Relaxed structures: Pa-3 PtAs2(110) on P63/mmc MoSe2(0001)

2 cells of PtAs2(110) on 10 of MoSe2(0001), with [001] along [1-100]; the film is strained by −2.4% and −4.4% in the plane and +2.8% along its normal. The learned potential PET-MAD placed the film on the substrate, for up to three pairs of terminations. DFT then relaxed up to 6 Å on each side of the interface, with the rest of the substrate held and the rest of the film rigid, and the same atoms of each slab alone.

The interface (88 As, 40 Mo, 44 Pt and 80 Se atoms), relaxed in r2SCAN+rVV10:
252
Lattice="0 5.733 0 -16.5498 0 0 0 0 64" pbc="T T F"
Se -14.89 0.955 7.322
Se -11.58 0.955 7.322
Se -8.27 0.955 7.322
Se -4.96 0.955 7.322
Se -1.65 0.955 7.322
Se -16.545 3.822 7.322
Se -13.235 3.822 7.322
Se -9.925 3.822 7.322
Se -6.615 3.822 7.322
Se -3.305 3.822 7.322
Mo -16.547 1.91 8.977
Mo -13.237 1.91 8.977
Mo -9.927 1.91 8.977
Mo -6.617 1.91 8.977
Mo -3.307 1.91 8.977
Mo -14.892 4.777 8.977
Mo -11.582 4.777 8.977
Mo -8.272 4.777 8.977
Mo -4.962 4.777 8.977
Mo -1.652 4.777 8.977
Se -14.892 0.954 10.626
Se -11.582 0.954 10.626
Se -8.273 0.954 10.626
Se -4.963 0.954 10.626
Se -1.653 0.954 10.626
Se -16.547 3.821 10.626
Se -13.237 3.821 10.626
Se -9.928 3.821 10.626
Se -6.617 3.821 10.626
Se -3.308 3.821 10.626
Se -13.24 1.911 13.911
Se -9.93 1.911 13.911
Se -6.62 1.911 13.911
Se -3.31 1.911 13.911
Se 0 1.911 13.911
Se -14.895 4.777 13.911
Se -11.585 4.777 13.911
Se -8.275 4.777 13.911
Se -4.965 4.777 13.911
Se -1.655 4.777 13.911
Mo -14.895 0.956 15.57
Mo -11.585 0.956 15.57
Mo -8.275 0.956 15.57
Mo -4.965 0.956 15.57
Mo -1.655 0.956 15.57
Mo -13.24 3.822 15.57
Mo -9.93 3.822 15.57
Mo -6.62 3.822 15.57
Mo -3.31 3.822 15.57
Mo 0 3.822 15.57
Se -13.24 1.911 17.229
Se -9.93 1.911 17.229
Se -6.62 1.911 17.229
Se -3.31 1.911 17.229
Se 0 1.911 17.229
Se -14.895 4.777 17.229
Se -11.585 4.777 17.229
Se -8.275 4.777 17.229
Se -4.965 4.777 17.229
Se -1.655 4.777 17.229
Se -14.895 0.956 20.473
Se -11.585 0.956 20.473
Se -8.275 0.956 20.473
Se -4.965 0.956 20.473
Se -1.655 0.956 20.473
Se -13.24 3.822 20.473
Se -9.93 3.822 20.473
Se -6.62 3.822 20.473
Se -3.31 3.822 20.473
Se 0 3.822 20.473
Mo -13.24 1.911 22.133
Mo -9.93 1.911 22.133
Mo -6.62 1.911 22.133
Mo -3.31 1.911 22.133
Mo 0 1.911 22.133
Mo -14.895 4.777 22.133
Mo -11.585 4.777 22.133
Mo -8.275 4.777 22.133
Mo -4.965 4.777 22.133
Mo -1.655 4.777 22.133
Se -14.895 0.956 23.792
Se -11.585 0.956 23.792
Se -8.275 0.956 23.792
Se -4.965 0.956 23.792
Se -1.655 0.956 23.792
Se -13.24 3.822 23.792
Se -9.93 3.822 23.792
Se -6.62 3.822 23.792
Se -3.31 3.822 23.792
Se 0 3.822 23.792
Se -1.635 4.757 26.943
Se -16.513 1.886 26.974
Se -13.212 1.908 27.028
Se -9.924 1.904 27.033
Se -6.62 1.882 26.988
Se -3.301 1.868 26.951
Se -14.852 4.776 26.998
Se -11.573 4.781 27.034
Se -8.267 4.769 27.005
Se -4.964 4.76 26.956
Mo -4.948 0.931 28.629
Mo -1.641 0.93 28.615
Mo -16.534 3.81 28.606
Mo -6.591 3.793 28.631
Mo -3.301 3.784 28.581
Mo -14.874 0.947 28.665
Mo -11.578 0.95 28.699
Mo -8.254 0.94 28.675
Mo -13.227 3.814 28.686
Mo -9.911 3.828 28.675
Se -1.667 4.728 30.231
Se -9.908 1.921 30.322
Se -6.581 1.893 30.315
Se -3.289 1.892 30.278
Se -0.001 1.915 30.273
Se -8.213 4.745 30.306
Se -4.92 4.745 30.266
Se -14.916 4.762 30.311
Se -13.239 1.909 30.359
Se -11.572 4.764 30.353
As -9.375 0.379 32.9
As -1.043 0.44 32.929
As -13.672 4.88 33.719
As -5.421 4.852 33.729
As -11.63 0.507 33.98
As -3.351 0.48 33.961
Pt -8.765 2.53 34.034
Pt -12.654 2.711 34.029
Pt -4.39 2.684 34.038
Pt -0.482 2.569 34.054
As -8.619 4.826 34.845
As -14.818 1.98 34.862
As -6.553 1.965 34.86
As -0.338 4.862 34.859
Pt -14.751 5.534 35.979
Pt -6.485 5.519 35.977
As -11.641 3.36 36.076
As -3.372 3.365 36.075
As -9.688 2.03 36.176
As -1.421 2.037 36.176
Pt -10.639 5.548 36.154
Pt -2.373 5.554 36.153
As -14.787 3.291 36.959
As -6.514 3.279 36.959
As -12.743 0.454 37.225
As -4.477 0.453 37.224
As -15.825 0.444 38.216
As -7.55 0.439 38.217
Pt -12.741 2.673 38.224
Pt -8.559 2.68 38.249
Pt -4.467 2.672 38.225
Pt -0.284 2.684 38.248
As -9.554 4.91 38.273
As -1.281 4.914 38.27
As -12.719 4.9 39.238
As -4.444 4.9 39.238
As -10.652 2.032 39.4
As -2.377 2.032 39.4
As -13.797 2.034 40.411
As -5.522 2.034 40.411
As -15.797 3.312 40.404
As -7.522 3.312 40.404
Pt -14.794 5.54 40.406
Pt -10.656 5.54 40.41
Pt -6.519 5.54 40.406
Pt -2.382 5.54 40.41
As -10.664 3.315 41.42
As -2.389 3.315 41.42
As -8.591 0.451 41.577
As -0.316 0.451 41.577
As -11.731 0.435 42.592
As -3.456 0.435 42.592
Pt -12.728 2.673 42.584
Pt -8.589 2.676 42.588
Pt -4.453 2.673 42.584
Pt -0.314 2.676 42.588
As -13.723 4.911 42.579
As -5.448 4.911 42.579
As -8.581 4.9 43.595
As -0.306 4.9 43.595
As -14.79 2.032 43.757
As -6.515 2.032 43.757
As -9.659 2.034 44.768
As -1.385 2.034 44.768
As -11.66 3.312 44.761
As -3.385 3.312 44.761
Pt -14.794 5.54 44.767
Pt -10.657 5.54 44.763
Pt -6.519 5.54 44.767
Pt -2.382 5.54 44.763
As -14.802 3.315 45.777
As -6.527 3.315 45.777
As -12.729 0.451 45.934
As -4.454 0.451 45.934
As -15.868 0.435 46.949
As -7.593 0.435 46.949
Pt -12.726 2.676 46.945
Pt -8.59 2.673 46.941
Pt -4.451 2.676 46.945
Pt -0.315 2.673 46.941
As -9.586 4.911 46.936
As -1.311 4.911 46.936
As -12.719 4.9 47.952
As -4.444 4.9 47.952
As -10.652 2.032 48.114
As -2.377 2.032 48.114
As -13.797 2.034 49.125
As -5.522 2.034 49.125
As -15.797 3.312 49.118
As -7.522 3.312 49.118
Pt -14.794 5.54 49.12
Pt -10.656 5.54 49.124
Pt -6.519 5.54 49.12
Pt -2.382 5.54 49.124
As -10.664 3.315 50.134
As -2.389 3.315 50.134
As -8.591 0.451 50.291
As -0.316 0.451 50.291
As -11.77 0.442 51.271
As -3.495 0.442 51.271
Pt -12.761 2.67 51.276
Pt -8.571 2.678 51.305
Pt -4.486 2.67 51.276
Pt -0.296 2.678 51.305
As -13.77 4.912 51.323
As -5.495 4.912 51.323
As -8.561 4.905 52.312
As -0.287 4.905 52.312
As -14.792 2.042 52.572
As -6.517 2.042 52.572
As -9.681 2.01 53.448
As -1.406 2.01 53.448
As -11.64 3.334 53.358
As -3.365 3.334 53.358
Pt -10.675 5.549 53.372
Pt -2.4 5.549 53.372
Pt -14.814 5.536 53.593
Pt -6.539 5.536 53.593
As -14.754 3.327 54.683
As -6.479 3.327 54.683
As -12.671 0.493 54.782
As -4.396 0.493 54.782
Pt -8.653 2.603 55.518
Pt -0.378 2.603 55.518
Pt -12.52 2.828 55.532
Pt -4.245 2.828 55.532
As -9.704 4.825 55.56
As -1.429 4.825 55.56
As -15.914 0.429 55.84
As -7.639 0.429 55.84
As -11.919 4.89 56.734
As -3.644 4.89 56.734

The strained slab of Pa-3 PtAs2(110) alone (88 As and 44 Pt atoms), relaxed in r2SCAN+rVV10:
132
Lattice="0 5.733 0 -16.5498 0 0 0 0 38.4" pbc="T T F"
As -9.339 0.348 7.255
As -1.064 0.348 7.255
As -13.652 4.814 8.175
As -5.377 4.814 8.175
As -11.588 0.453 8.397
As -3.313 0.453 8.397
Pt -8.77 2.493 8.471
Pt -0.495 2.493 8.471
Pt -12.645 2.651 8.51
Pt -4.37 2.651 8.51
As -8.626 4.82 9.242
As -0.351 4.82 9.242
As -14.826 1.941 9.295
As -6.551 1.941 9.295
Pt -14.754 5.494 10.402
Pt -6.479 5.494 10.402
As -11.626 3.336 10.531
As -3.351 3.336 10.531
As -9.677 2.004 10.617
As -1.402 2.004 10.617
Pt -10.629 5.523 10.587
Pt -2.355 5.523 10.587
As -14.783 3.256 11.393
As -6.508 3.256 11.393
As -12.742 0.422 11.657
As -4.467 0.422 11.657
As -15.815 0.41 12.65
As -7.54 0.41 12.651
Pt -12.735 2.641 12.664
Pt -4.46 2.641 12.664
Pt -8.549 2.653 12.687
Pt -0.274 2.653 12.687
As -9.545 4.883 12.709
As -1.27 4.883 12.709
As -12.71 4.869 13.675
As -4.435 4.869 13.675
As -10.643 2.001 13.836
As -2.368 2.001 13.836
As -13.788 2.003 14.848
As -5.513 2.003 14.848
As -15.788 3.281 14.841
As -7.513 3.281 14.841
Pt -14.785 5.509 14.843
Pt -10.647 5.51 14.847
Pt -6.51 5.509 14.843
Pt -2.373 5.51 14.847
As -10.655 3.285 15.856
As -2.38 3.285 15.856
As -8.582 0.421 16.013
As -0.307 0.421 16.013
As -11.722 0.404 17.029
As -3.447 0.404 17.029
Pt -12.719 2.642 17.021
Pt -8.58 2.645 17.025
Pt -4.444 2.642 17.021
Pt -0.305 2.645 17.025
As -13.714 4.88 17.016
As -5.439 4.88 17.016
As -8.572 4.869 18.032
As -0.297 4.869 18.032
As -14.781 2.001 18.194
As -6.506 2.001 18.194
As -9.65 2.003 19.205
As -1.375 2.003 19.205
As -11.65 3.281 19.198
As -3.376 3.281 19.198
Pt -14.785 5.51 19.204
Pt -10.648 5.509 19.2
Pt -6.51 5.51 19.204
Pt -2.373 5.509 19.2
As -14.793 3.285 20.213
As -6.518 3.285 20.213
As -12.72 0.421 20.37
As -4.445 0.421 20.37
As -15.859 0.404 21.386
As -7.584 0.404 21.386
Pt -12.717 2.645 21.382
Pt -8.581 2.642 21.378
Pt -4.442 2.645 21.382
Pt -0.306 2.642 21.378
As -9.577 4.88 21.373
As -1.302 4.88 21.373
As -12.71 4.869 22.389
As -4.435 4.869 22.389
As -10.643 2.001 22.55
As -2.368 2.001 22.55
As -13.788 2.003 23.562
As -5.513 2.003 23.562
As -15.788 3.281 23.555
As -7.513 3.281 23.555
Pt -14.785 5.509 23.557
Pt -10.647 5.51 23.561
Pt -6.51 5.509 23.557
Pt -2.373 5.51 23.561
As -10.655 3.285 24.57
As -2.38 3.285 24.57
As -8.582 0.421 24.727
As -0.307 0.421 24.727
As -11.761 0.411 25.708
As -3.486 0.411 25.708
Pt -12.752 2.64 25.713
Pt -8.562 2.647 25.742
Pt -4.477 2.64 25.713
Pt -0.287 2.647 25.742
As -13.761 4.881 25.759
As -5.486 4.881 25.759
As -8.552 4.874 26.748
As -0.278 4.874 26.748
As -14.783 2.011 27.009
As -6.508 2.011 27.009
As -11.63 3.304 27.795
As -3.356 3.304 27.795
Pt -10.666 5.519 27.809
Pt -2.391 5.519 27.809
As -9.672 1.979 27.885
As -1.397 1.979 27.885
Pt -14.805 5.505 28.03
Pt -6.53 5.505 28.03
As -14.745 3.296 29.12
As -6.47 3.296 29.12
As -12.662 0.463 29.219
As -4.387 0.463 29.219
Pt -8.643 2.572 29.955
Pt -0.369 2.572 29.955
Pt -12.511 2.797 29.969
Pt -4.236 2.797 29.969
As -9.694 4.794 29.997
As -1.42 4.794 29.997
As -15.905 0.398 30.277
As -7.63 0.398 30.277
As -11.91 4.86 31.171
As -3.635 4.86 31.171
